Relaxed crystal structures

WCl4 (C2/m), relaxed in r2SCAN:
{"group": "C2/m", "cell": {"a": 12.642, "b": 6.465, "c": 9.236, "beta": 138.95}, "sites": [["W", "4g", 0, 0.2036, 0], ["Cl", "4i", 0.0297, 0, 0.2413], ["Cl", "4i", 0.0246, 0.5, 0.2009], ["Cl", "8j", 0.2725, 0.2383, 0.25]]}

TlWCl5 (C2/m), relaxed in r2SCAN:
{"group": "C2/m", "cell": {"a": 11.645, "b": 4.869, "c": 7.021, "beta": 109.73}, "sites": [["W", "2a", 0, 0, 0], ["Cl", "2b", 0, 0.5, 0], ["Tl", "2d", 0, 0.5, 0.5], ["Cl", "4i", 0.1571, 0, 0.3169], ["Cl", "4i", 0.1427, 0, 0.8298]]}

WCl4 (Cmmm), relaxed in r2SCAN:
{"group": "Cmmm", "cell": {"a": 8.296, "b": 9.174, "c": 3.35}, "sites": [["W", "2a", 0, 0, 0], ["Cl", "4g", 0.2765, 0, 0], ["Cl", "4j", 0, 0.1934, 0.5]]}

WI2Cl2 (Cmmm), relaxed in r2SCAN:
{"group": "Cmmm", "cell": {"a": 8.376, "b": 9.383, "c": 4.014}, "sites": [["W", "2a", 0, 0, 0], ["Cl", "4g", 0.2774, 0, 0], ["I", "4j", 0, 0.2068, 0.5]]}

WBr2Cl2 (P2/c), relaxed in r2SCAN:
{"group": "P2/c", "cell": {"a": 6.686, "b": 7.296, "c": 6.545, "beta": 110.83}, "sites": [["W", "2e", 0, 0.1454, 0.25], ["Br", "4g", 0.2202, 0.126, 0.994], ["Cl", "4g", 0.2389, 0.3472, 0.4687]]}

WCl5 (C2/m), relaxed in r2SCAN:
{"group": "C2/m", "cell": {"a": 6.251, "b": 18.049, "c": 5.891, "beta": 91.23}, "sites": [["W", "4g", 0, 0.1059, 0], ["Cl", "4i", 0.8474, 0, 0.2247], ["Cl", "8j", 0.2954, 0.0938, 0.227], ["Cl", "8j", 0.8475, 0.1904, 0.2305]]}

Na3WCl6 (P-31c), relaxed in r2SCAN:
{"group": "P-31c", "cell": {"a": 6.846, "c": 12.258}, "sites": [["W", "2c", "1/3", "2/3", 0.25], ["Na", "2a", 0, 0, 0.25], ["Na", "4f", "1/3", "2/3", 0.5379], ["Cl", "12i", 0.3218, 0.3713, 0.1318]]}
